Relaxed structures from a DFT study of the etch step (*Ge)(*GeH)(*Si)Si(OH) + H2O(g) + H2O(g) → (*Ge)(*GeH)Si(OH)2 + *SiH + H2O(g) (H2O breaking the Si-Si back bond, with a second H2O as the proton's relay) on Si0.5Ge0.5(100), with OH on each dimer's Si and H on its Ge, on alternate sides of the row

They can include metastable forms, forms that only their symmetry keeps from distorting, and reference structures, such as a clean host or a free molecule. Many lattices were held, and may come from another functional. Learned potentials proposed many of the starting structures, and made any amorphous part.

A slab (28 Ge, 28 H, 6 O and 28 Si atoms), relaxed in r2SCAN+rVV10 with the first 32 atoms held:
90
Lattice="11.0667 0 0 0 11.0667 0 0 0 27.5" pbc="T T F"
H 3.598 0.842 6.015
H 9.121 0.841 6.005
H 4.704 1.916 6.021
H 10.257 1.954 6.036
H 0.807 3.582 6.037
H 6.372 3.599 6.017
H 1.93 4.685 6.029
H 7.483 4.721 6.046
H 9.133 6.326 6.044
H 3.584 6.371 6
H 4.724 7.489 6.036
H 10.237 7.505 6.044
H 0.831 9.102 6.049
H 6.342 9.119 6.042
H 1.928 10.234 6.017
H 7.467 10.225 6.018
Ge 2.767 0 6.959
Ge 8.3 0 6.959
Si 0 2.767 6.959
Ge 5.533 2.767 6.959
Ge 2.767 5.533 6.959
Si 8.3 5.533 6.959
Si 0 8.3 6.959
Si 5.533 8.3 6.959
Si 1.383 1.383 8.343
Ge 6.917 1.383 8.343
Si 4.15 4.15 8.343
Ge 9.683 4.15 8.343
Si 1.383 6.917 8.343
Si 6.917 6.917 8.343
Ge 4.15 9.683 8.343
Ge 9.683 9.683 8.343
Si 2.718 2.813 9.675
Si 0.045 5.517 9.706
Ge 5.533 5.531 9.728
Ge 2.758 8.277 9.742
Si 8.255 8.302 9.691
Si 5.546 11.047 9.715
Ge 0.005 0.041 9.767
Ge 8.335 2.744 9.791
Ge 4.108 1.381 10.987
Ge 9.657 6.899 11.004
Si 1.358 4.131 11.136
Si 6.939 4.165 11.076
Si 1.404 9.692 11.067
Si 9.727 1.409 11.228
Ge 4.155 6.911 11.229
Ge 6.901 9.668 11.17
Ge 5.541 2.756 12.372
Si 8.273 5.542 12.392
Ge 0.006 8.305 12.383
Si 2.766 11.053 12.372
Ge 8.35 0.001 12.616
Si 0.039 2.773 12.591
Ge 2.706 5.494 12.629
Si 5.532 8.298 12.642
Si 1.455 1.291 13.834
Si 4.074 9.748 13.838
Ge 6.845 1.419 13.945
Ge 4.212 4.066 13.936
Ge 9.654 4.254 13.892
Si 6.977 6.861 13.872
Si 9.784 9.623 13.884
Ge 1.279 6.966 13.996
Si 5.027 0.391 15.116
Si 6.041 5.074 15.105
Ge 8.791 7.837 15.113
Si 0.478 10.607 15.086
Ge 3.287 2.144 15.157
Ge 7.775 3.328 15.162
Si 10.492 6.079 15.229
Ge 2.255 8.887 15.15
H 8.383 8.327 16.511
H 2.864 2.494 16.611
H 8.134 2.999 16.636
H 2.681 8.566 16.603
O 5.433 10.846 16.621
O 11.018 11.044 16.597
O 5.6 5.523 16.671
O 10.788 5.704 16.796
H 4.816 5.077 17.01
H 0.559 0.484 17.144
H 5.944 0.365 17.19
H 5.753 7.336 17.345
H 9.988 5.793 17.362
H 5.957 8.865 17.406
H 7.642 5.361 17.889
O 6.188 8.038 17.852
O 8.32 6.029 18.036
H 7.818 6.864 18.037

A slab (28 Ge, 28 H, 6 O and 28 Si atoms), relaxed in r2SCAN+rVV10 with the first 32 atoms held:
90
Lattice="11.0667 0 0 0 11.0667 0 0 0 27.5" pbc="T T F"
H 3.598 0.842 6.015
H 9.121 0.841 6.005
H 4.704 1.916 6.021
H 10.257 1.954 6.036
H 0.807 3.582 6.037
H 6.372 3.599 6.017
H 1.93 4.685 6.029
H 7.483 4.721 6.046
H 9.133 6.326 6.044
H 3.584 6.371 6
H 4.724 7.489 6.036
H 10.237 7.505 6.044
H 0.831 9.102 6.049
H 6.342 9.119 6.042
H 1.928 10.234 6.017
H 7.467 10.225 6.018
Ge 2.767 0 6.959
Ge 8.3 0 6.959
Si 0 2.767 6.959
Ge 5.533 2.767 6.959
Ge 2.767 5.533 6.959
Si 8.3 5.533 6.959
Si 0 8.3 6.959
Si 5.533 8.3 6.959
Si 1.383 1.383 8.343
Ge 6.917 1.383 8.343
Si 4.15 4.15 8.343
Ge 9.683 4.15 8.343
Si 1.383 6.917 8.343
Si 6.917 6.917 8.343
Ge 4.15 9.683 8.343
Ge 9.683 9.683 8.343
Si 5.534 0.009 9.711
Si 2.727 2.81 9.686
Si 0.069 5.511 9.715
Ge 5.534 5.528 9.722
Ge 2.756 8.265 9.745
Si 8.261 8.293 9.681
Ge 0.001 0.042 9.762
Ge 8.318 2.743 9.791
Ge 4.121 1.411 11.029
Ge 9.67 6.892 10.994
Si 6.921 4.163 11.081
Si 1.401 9.691 11.056
Ge 6.897 9.683 11.116
Si 9.705 1.397 11.218
Si 1.397 4.135 11.168
Ge 4.173 6.908 11.23
Si 8.262 5.547 12.365
Ge 11.061 8.313 12.379
Si 2.767 11.037 12.362
Ge 5.546 2.798 12.451
Si 0.009 2.776 12.559
Si 5.53 8.359 12.586
Ge 8.333 11.027 12.6
Ge 2.78 5.491 12.697
Si 1.363 1.238 13.757
Si 7.008 6.957 13.758
Ge 6.836 1.356 13.934
Ge 9.605 4.232 13.864
Si 9.745 9.586 13.91
Si 4.061 9.731 13.851
Ge 1.284 6.972 13.963
Ge 4.227 4.031 14.119
H 6.129 6.024 14.515
Si 4.963 0.403 15.105
Ge 3.154 2.06 15.074
Ge 8.781 7.773 15.134
Ge 2.221 8.894 15.142
Si 0.437 10.589 15.063
Ge 7.931 3.098 15.242
Si 10.51 6.028 15.158
Si 5.883 4.192 15.939
O 5.409 8.237 16.057
H 8.565 2.536 16.54
H 5.656 7.408 16.498
O 11.036 0.009 16.584
H 2.725 2.344 16.557
H 8.358 8.153 16.569
H 2.583 8.584 16.612
O 10.856 5.481 16.69
H 5.595 8.97 16.66
O 5.348 11.029 16.67
O 5.984 5.587 16.854
H 0.527 0.674 17
O 5.426 3.036 17.069
H 5.703 0.708 17.175
H 4.475 2.96 17.229
H 0.168 6.128 17.292
H 6.04 5.377 17.793

A slab (28 Ge, 28 H, 6 O and 28 Si atoms), relaxed in r2SCAN+rVV10 with the first 32 atoms held:
90
Lattice="11.0667 0 0 0 11.0667 0 0 0 27.5" pbc="T T F"
H 3.598 0.842 6.015
H 9.121 0.841 6.005
H 4.704 1.916 6.021
H 10.257 1.954 6.036
H 0.807 3.582 6.037
H 6.372 3.599 6.017
H 1.93 4.685 6.029
H 7.483 4.721 6.046
H 9.133 6.326 6.044
H 3.584 6.371 6
H 4.724 7.489 6.036
H 10.237 7.505 6.044
H 0.831 9.102 6.049
H 6.342 9.119 6.042
H 1.928 10.234 6.017
H 7.467 10.225 6.018
Ge 2.767 0 6.959
Ge 8.3 0 6.959
Si 0 2.767 6.959
Ge 5.533 2.767 6.959
Ge 2.767 5.533 6.959
Si 8.3 5.533 6.959
Si 0 8.3 6.959
Si 5.533 8.3 6.959
Si 1.383 1.383 8.343
Ge 6.917 1.383 8.343
Si 4.15 4.15 8.343
Ge 9.683 4.15 8.343
Si 1.383 6.917 8.343
Si 6.917 6.917 8.343
Ge 4.15 9.683 8.343
Ge 9.683 9.683 8.343
Si 2.72 2.811 9.676
Si 0.052 5.515 9.704
Ge 5.54 5.528 9.722
Ge 2.758 8.274 9.748
Si 8.251 8.305 9.691
Si 5.543 11.054 9.719
Ge 0.002 0.042 9.762
Ge 8.335 2.737 9.793
Ge 4.114 1.394 10.999
Ge 9.661 6.9 10.991
Si 1.365 4.131 11.137
Si 6.936 4.16 11.071
Si 1.4 9.699 11.065
Si 9.724 1.394 11.232
Ge 4.167 6.905 11.226
Ge 6.897 9.673 11.173
Ge 5.528 2.789 12.393
Si 8.281 5.537 12.368
Ge 11.052 8.323 12.376
Si 2.769 11.052 12.37
Ge 8.334 0 12.635
Si 0.04 2.763 12.579
Ge 2.737 5.479 12.628
Si 5.534 8.301 12.644
Si 1.462 1.296 13.826
Si 6.982 6.836 13.841
Si 4.08 9.761 13.845
Ge 6.839 1.445 13.945
Ge 9.627 4.215 13.865
Ge 1.295 6.977 13.936
Si 9.754 9.606 13.915
Ge 4.228 4.086 14.002
Si 5.035 0.413 15.126
Si 10.547 6.008 15.141
Ge 8.815 7.747 15.112
Ge 2.241 8.893 15.139
Si 0.463 10.618 15.059
Ge 3.278 2.146 15.175
Ge 7.762 3.337 15.198
Si 6.055 5.124 15.183
O 10.963 0.035 16.566
H 2.822 2.467 16.621
H 8.198 2.963 16.633
H 8.405 8.064 16.573
H 2.633 8.557 16.601
O 5.499 10.93 16.626
O 10.905 5.466 16.667
O 5.689 5.622 16.7
H 6.448 0.024 16.849
H 5.692 6.588 16.876
H 9 0.052 16.984
H 0.465 0.639 17.057
H 5.513 9.158 17.06
H 0.385 6.038 17.214
H 8.183 9.847 17.224
O 8.112 10.811 17.23
O 5.709 8.273 17.432
H 5.325 8.292 18.314

A slab (28 Ge, 28 H, 6 O and 28 Si atoms), relaxed in r2SCAN+rVV10 with the first 32 atoms held:
90
Lattice="11.0667 0 0 0 11.0667 0 0 0 27.5" pbc="T T F"
H 3.598 0.842 6.015
H 9.121 0.841 6.005
H 4.704 1.916 6.021
H 10.257 1.954 6.036
H 0.807 3.582 6.037
H 6.372 3.599 6.017
H 1.93 4.685 6.029
H 7.483 4.721 6.046
H 9.133 6.326 6.044
H 3.584 6.371 6
H 4.724 7.489 6.036
H 10.237 7.505 6.044
H 0.831 9.102 6.049
H 6.342 9.119 6.042
H 1.928 10.234 6.017
H 7.467 10.225 6.018
Ge 2.767 0 6.959
Ge 8.3 0 6.959
Si 0 2.767 6.959
Ge 5.533 2.767 6.959
Ge 2.767 5.533 6.959
Si 8.3 5.533 6.959
Si 0 8.3 6.959
Si 5.533 8.3 6.959
Si 1.383 1.383 8.343
Ge 6.917 1.383 8.343
Si 4.15 4.15 8.343
Ge 9.683 4.15 8.343
Si 1.383 6.917 8.343
Si 6.917 6.917 8.343
Ge 4.15 9.683 8.343
Ge 9.683 9.683 8.343
Si 2.721 2.812 9.675
Si 0.057 5.516 9.705
Ge 5.533 5.53 9.726
Ge 2.754 8.275 9.747
Si 8.254 8.302 9.686
Si 5.544 11.055 9.72
Ge 0.003 0.04 9.765
Ge 8.332 2.739 9.791
Ge 4.114 1.398 11.001
Ge 9.667 6.903 10.988
Si 1.374 4.134 11.138
Si 6.933 4.161 11.071
Si 1.396 9.693 11.071
Si 9.725 1.401 11.227
Ge 4.153 6.906 11.23
Ge 6.898 9.664 11.163
Ge 5.519 2.799 12.403
Si 8.284 5.54 12.357
Ge 11.049 8.318 12.392
Si 2.768 11.052 12.366
Si 0.044 2.773 12.57
Si 5.531 8.293 12.634
Ge 8.34 11.058 12.614
Ge 2.728 5.485 12.653
Si 1.457 1.298 13.814
Si 6.986 6.84 13.826
Si 4.072 9.744 13.837
Ge 6.836 1.42 13.921
Ge 9.655 4.246 13.853
Si 9.752 9.619 13.917
Ge 4.233 4.102 14.038
Ge 1.268 6.963 13.977
Si 5.017 0.405 15.094
Ge 7.809 3.291 15.144
Ge 8.768 7.798 15.12
Ge 2.211 8.905 15.116
Si 0.455 10.638 15.072
Ge 3.27 2.146 15.167
Si 6.14 5.085 15.166
Si 10.498 6.053 15.205
H 8.31 8.181 16.546
O 11.05 0.033 16.595
H 2.828 2.429 16.627
H 8.214 2.929 16.595
H 2.553 8.605 16.605
O 5.441 10.845 16.597
O 6.018 5.55 16.755
O 10.839 5.642 16.752
H 5.718 6.486 16.897
H 5.518 8.934 16.94
H 0.555 0.664 17.044
O 5.184 8.039 17.128
H 4.224 8.131 17.06
H 5.972 0.351 17.16
H 10.038 5.582 17.322
H 7.607 5.545 17.677
O 8.475 5.593 18.129
H 8.379 5.059 18.922

A slab (28 Ge, 28 H, 6 O and 28 Si atoms), relaxed in r2SCAN+rVV10 with the first 32 atoms held:
90
Lattice="11.0667 0 0 0 11.0667 0 0 0 27.5" pbc="T T F"
H 3.598 0.842 6.015
H 9.121 0.841 6.005
H 4.704 1.916 6.021
H 10.257 1.954 6.036
H 0.807 3.582 6.037
H 6.372 3.599 6.017
H 1.93 4.685 6.029
H 7.483 4.721 6.046
H 9.133 6.326 6.044
H 3.584 6.371 6
H 4.724 7.489 6.036
H 10.237 7.505 6.044
H 0.831 9.102 6.049
H 6.342 9.119 6.042
H 1.928 10.234 6.017
H 7.467 10.225 6.018
Ge 2.767 0 6.959
Ge 8.3 0 6.959
Si 0 2.767 6.959
Ge 5.533 2.767 6.959
Ge 2.767 5.533 6.959
Si 8.3 5.533 6.959
Si 0 8.3 6.959
Si 5.533 8.3 6.959
Si 1.383 1.383 8.343
Ge 6.917 1.383 8.343
Si 4.15 4.15 8.343
Ge 9.683 4.15 8.343
Si 1.383 6.917 8.343
Si 6.917 6.917 8.343
Ge 4.15 9.683 8.343
Ge 9.683 9.683 8.343
Si 2.719 2.814 9.672
Si 0.046 5.521 9.703
Ge 5.547 5.521 9.728
Ge 2.759 8.275 9.747
Si 8.249 8.305 9.689
Si 5.546 11.049 9.715
Ge 11.065 0.048 9.761
Ge 8.335 2.738 9.795
Ge 4.115 1.392 10.984
Ge 9.652 6.901 10.994
Si 1.359 4.134 11.127
Si 6.947 4.157 11.089
Si 1.396 9.704 11.056
Si 9.718 1.396 11.239
Ge 4.175 6.907 11.222
Ge 6.897 9.669 11.173
Ge 5.536 2.763 12.39
Si 8.289 5.54 12.397
Ge 11.039 8.338 12.362
Si 2.766 11.058 12.353
Si 0.033 2.778 12.576
Ge 2.73 5.489 12.606
Ge 8.332 11.056 12.641
Si 5.546 8.293 12.651
Si 1.446 1.297 13.8
Si 4.073 9.757 13.822
Ge 9.66 4.241 13.902
Si 6.992 6.837 13.879
Ge 1.297 7.001 13.902
Si 9.748 9.6 13.926
Ge 6.839 1.427 13.969
Ge 4.211 4.075 13.958
Si 4.994 0.405 15.112
Ge 3.255 2.154 15.145
Si 6.041 5.076 15.147
Ge 2.218 8.923 15.097
Si 0.454 10.634 15.053
Ge 7.779 3.332 15.19
Si 10.607 6.044 15.186
Ge 8.821 7.756 15.167
O 11.043 0.022 16.577
H 2.814 2.484 16.597
H 8.17 2.976 16.645
H 8.381 8.156 16.594
H 2.558 8.638 16.573
O 5.336 10.825 16.623
O 5.627 5.516 16.691
O 0.06 5.626 16.695
H 4.669 5.488 16.895
H 0.991 5.833 16.888
H 0.558 0.631 17.043
H 5.875 0.297 17.212
H 5.518 7.488 17.322
H 4.976 8.947 17.292
O 2.963 6.043 17.434
H 3.398 6.926 17.502
O 4.821 8.066 17.669
H 2.895 5.741 18.347

A slab (28 Ge, 28 H, 6 O and 28 Si atoms), relaxed in r2SCAN+rVV10 with the first 32 atoms held:
90
Lattice="11.0667 0 0 0 11.0667 0 0 0 27.5" pbc="T T F"
H 3.598 0.842 6.015
H 9.121 0.841 6.005
H 4.704 1.916 6.021
H 10.257 1.954 6.036
H 0.807 3.582 6.037
H 6.372 3.599 6.017
H 1.93 4.685 6.029
H 7.483 4.721 6.046
H 9.133 6.326 6.044
H 3.584 6.371 6
H 4.724 7.489 6.036
H 10.237 7.505 6.044
H 0.831 9.102 6.049
H 6.342 9.119 6.042
H 1.928 10.234 6.017
H 7.467 10.225 6.018
Ge 2.767 0 6.959
Ge 8.3 0 6.959
Si 0 2.767 6.959
Ge 5.533 2.767 6.959
Ge 2.767 5.533 6.959
Si 8.3 5.533 6.959
Si 0 8.3 6.959
Si 5.533 8.3 6.959
Si 1.383 1.383 8.343
Ge 6.917 1.383 8.343
Si 4.15 4.15 8.343
Ge 9.683 4.15 8.343
Si 1.383 6.917 8.343
Si 6.917 6.917 8.343
Ge 4.15 9.683 8.343
Ge 9.683 9.683 8.343
Si 2.717 2.813 9.675
Si 0.046 5.517 9.705
Ge 5.534 5.53 9.727
Ge 2.756 8.278 9.743
Si 8.254 8.303 9.691
Si 5.544 11.049 9.715
Ge 0.005 0.042 9.767
Ge 8.336 2.743 9.791
Ge 4.107 1.383 10.988
Ge 9.659 6.902 11
Si 1.354 4.13 11.135
Si 6.94 4.164 11.074
Si 1.405 9.695 11.069
Si 9.726 1.409 11.23
Ge 4.153 6.91 11.227
Ge 6.9 9.671 11.169
Ge 5.537 2.764 12.371
Si 8.279 5.54 12.387
Ge 0.001 8.311 12.381
Si 2.767 11.054 12.376
Ge 8.345 0.006 12.619
Si 0.034 2.774 12.595
Ge 2.704 5.493 12.624
Si 5.528 8.302 12.637
Si 1.449 1.289 13.835
Si 4.076 9.751 13.845
Ge 6.841 1.432 13.944
Ge 4.204 4.066 13.939
Ge 9.648 4.254 13.9
Si 6.973 6.856 13.851
Si 9.776 9.624 13.887
Ge 1.277 6.97 13.984
Si 5.03 0.396 15.121
Si 6.028 5.091 15.103
Ge 8.78 7.828 15.102
Ge 2.252 8.887 15.148
Si 0.473 10.604 15.088
Ge 3.282 2.142 15.156
Ge 7.763 3.339 15.175
Si 10.497 6.082 15.227
H 8.355 8.293 16.506
H 2.858 2.494 16.609
H 8.131 2.994 16.641
O 5.564 5.615 16.632
H 2.669 8.562 16.602
O 5.45 10.875 16.63
O 11.018 11.038 16.603
O 10.826 5.719 16.788
H 4.836 5.124 17.03
H 0.555 0.501 17.134
H 5.998 0.398 17.159
H 10.113 5.962 17.424
H 5.981 7.134 17.54
H 6.191 8.654 17.687
O 6.374 7.812 18.12
H 7.999 7.014 18.295
O 8.768 6.417 18.425
H 8.575 5.922 19.225

A slab (28 Ge, 26 H, 5 O and 28 Si atoms), relaxed in r2SCAN+rVV10 with the first 32 atoms held:
87
Lattice="11.0667 0 0 0 11.0667 0 0 0 27.5" pbc="T T F"
H 3.598 0.842 6.015
H 9.121 0.841 6.005
H 4.704 1.916 6.021
H 10.257 1.954 6.036
H 0.807 3.582 6.037
H 6.372 3.599 6.017
H 1.93 4.685 6.029
H 7.483 4.721 6.046
H 9.133 6.326 6.044
H 3.584 6.371 6
H 4.724 7.489 6.036
H 10.237 7.505 6.044
H 0.831 9.102 6.049
H 6.342 9.119 6.042
H 1.928 10.234 6.017
H 7.467 10.225 6.018
Ge 2.767 0 6.959
Ge 8.3 0 6.959
Si 0 2.767 6.959
Ge 5.533 2.767 6.959
Ge 2.767 5.533 6.959
Si 8.3 5.533 6.959
Si 0 8.3 6.959
Si 5.533 8.3 6.959
Si 1.383 1.383 8.343
Ge 6.917 1.383 8.343
Si 4.15 4.15 8.343
Ge 9.683 4.15 8.343
Si 1.383 6.917 8.343
Si 6.917 6.917 8.343
Ge 4.15 9.683 8.343
Ge 9.683 9.683 8.343
Si 5.535 0.01 9.709
Si 2.727 2.81 9.686
Si 0.07 5.51 9.716
Ge 5.531 5.53 9.724
Ge 2.754 8.265 9.745
Si 8.263 8.294 9.679
Ge 0.001 0.041 9.764
Ge 8.32 2.741 9.791
Ge 4.123 1.41 11.028
Ge 9.671 6.894 10.993
Si 6.911 4.153 11.078
Si 1.399 9.687 11.06
Ge 6.912 9.696 11.111
Si 9.709 1.399 11.22
Si 1.396 4.133 11.168
Ge 4.162 6.907 11.235
Si 8.265 5.532 12.35
Ge 11.062 8.308 12.388
Si 2.761 11.044 12.357
Ge 5.538 2.795 12.457
Si 0.015 2.771 12.562
Si 5.529 8.376 12.564
Ge 8.341 11.036 12.611
Ge 2.778 5.477 12.706
Si 7.019 6.972 13.716
Si 1.386 1.249 13.772
Si 4.069 9.752 13.839
Ge 6.83 1.356 13.942
Ge 9.607 4.236 13.858
Si 9.761 9.598 13.92
Ge 1.288 6.968 13.972
Ge 4.237 4.032 14.132
H 6.111 6.081 14.499
Si 4.961 0.411 15.134
Ge 3.162 2.077 15.116
Ge 8.777 7.785 15.127
Ge 2.245 8.882 15.141
Si 0.465 10.593 15.076
Ge 7.925 3.109 15.237
Si 10.511 6.037 15.165
Si 5.886 4.212 15.968
H 8.581 2.558 16.53
H 6.019 6.409 16.503
H 8.292 8.159 16.546
O 0.005 0.006 16.597
H 2.692 2.344 16.574
H 2.658 8.562 16.595
O 10.966 5.609 16.7
O 5.333 11.018 16.679
O 5.912 5.551 16.925
H 0.626 0.574 17.064
O 5.448 3.038 17.067
H 5.609 0.704 17.219
H 10.294 5.197 17.253
H 4.795 3.324 17.717

A slab (28 Ge, 26 H, 5 O and 28 Si atoms), relaxed in r2SCAN+rVV10 with the first 32 atoms held:
87
Lattice="11.0667 0 0 0 11.0667 0 0 0 27.5" pbc="T T F"
H 3.598 0.842 6.015
H 9.121 0.841 6.005
H 4.704 1.916 6.021
H 10.257 1.954 6.036
H 0.807 3.582 6.037
H 6.372 3.599 6.017
H 1.93 4.685 6.029
H 7.483 4.721 6.046
H 9.133 6.326 6.044
H 3.584 6.371 6
H 4.724 7.489 6.036
H 10.237 7.505 6.044
H 0.831 9.102 6.049
H 6.342 9.119 6.042
H 1.928 10.234 6.017
H 7.467 10.225 6.018
Ge 2.767 0 6.959
Ge 8.3 0 6.959
Si 0 2.767 6.959
Ge 5.533 2.767 6.959
Ge 2.767 5.533 6.959
Si 8.3 5.533 6.959
Si 0 8.3 6.959
Si 5.533 8.3 6.959
Si 1.383 1.383 8.343
Ge 6.917 1.383 8.343
Si 4.15 4.15 8.343
Ge 9.683 4.15 8.343
Si 1.383 6.917 8.343
Si 6.917 6.917 8.343
Ge 4.15 9.683 8.343
Ge 9.683 9.683 8.343
Si 5.535 0.01 9.71
Si 2.727 2.809 9.687
Si 0.071 5.509 9.715
Ge 5.532 5.529 9.724
Ge 2.755 8.265 9.744
Si 8.263 8.293 9.68
Ge 0.001 0.042 9.764
Ge 8.319 2.742 9.79
Ge 4.124 1.412 11.03
Ge 9.675 6.894 10.991
Si 6.919 4.159 11.079
Si 1.4 9.687 11.057
Ge 6.909 9.694 11.111
Si 9.707 1.401 11.22
Si 1.396 4.132 11.169
Ge 4.165 6.907 11.232
Si 8.268 5.541 12.355
Ge 11.06 8.312 12.384
Si 2.761 11.042 12.359
Ge 5.547 2.796 12.452
Si 0.008 2.777 12.566
Si 5.533 8.37 12.566
Ge 8.341 11.035 12.606
Ge 2.776 5.483 12.702
Si 7.003 6.956 13.727
Si 1.369 1.241 13.767
Si 4.07 9.745 13.839
Ge 6.837 1.358 13.941
Ge 9.598 4.233 13.872
Si 9.749 9.588 13.917
Ge 1.276 6.963 13.969
Ge 4.236 4.031 14.12
H 6.088 6.053 14.471
Si 4.968 0.405 15.124
Ge 3.162 2.065 15.081
Ge 8.754 7.785 15.13
Ge 2.239 8.88 15.132
Si 0.452 10.584 15.072
Si 10.485 6.039 15.168
Ge 7.921 3.105 15.252
Si 5.874 4.208 15.952
H 8.57 2.537 16.537
H 2.713 2.35 16.554
H 8.296 8.172 16.552
H 2.649 8.558 16.59
O 11.061 11.056 16.598
O 10.804 5.505 16.708
O 5.331 11.031 16.679
O 5.913 5.64 16.77
H 0.579 0.614 17.039
O 5.442 3.039 17.073
H 5.675 0.707 17.193
H 4.516 3.043 17.347
H 0.08 6.161 17.323
H 6.119 5.552 17.707
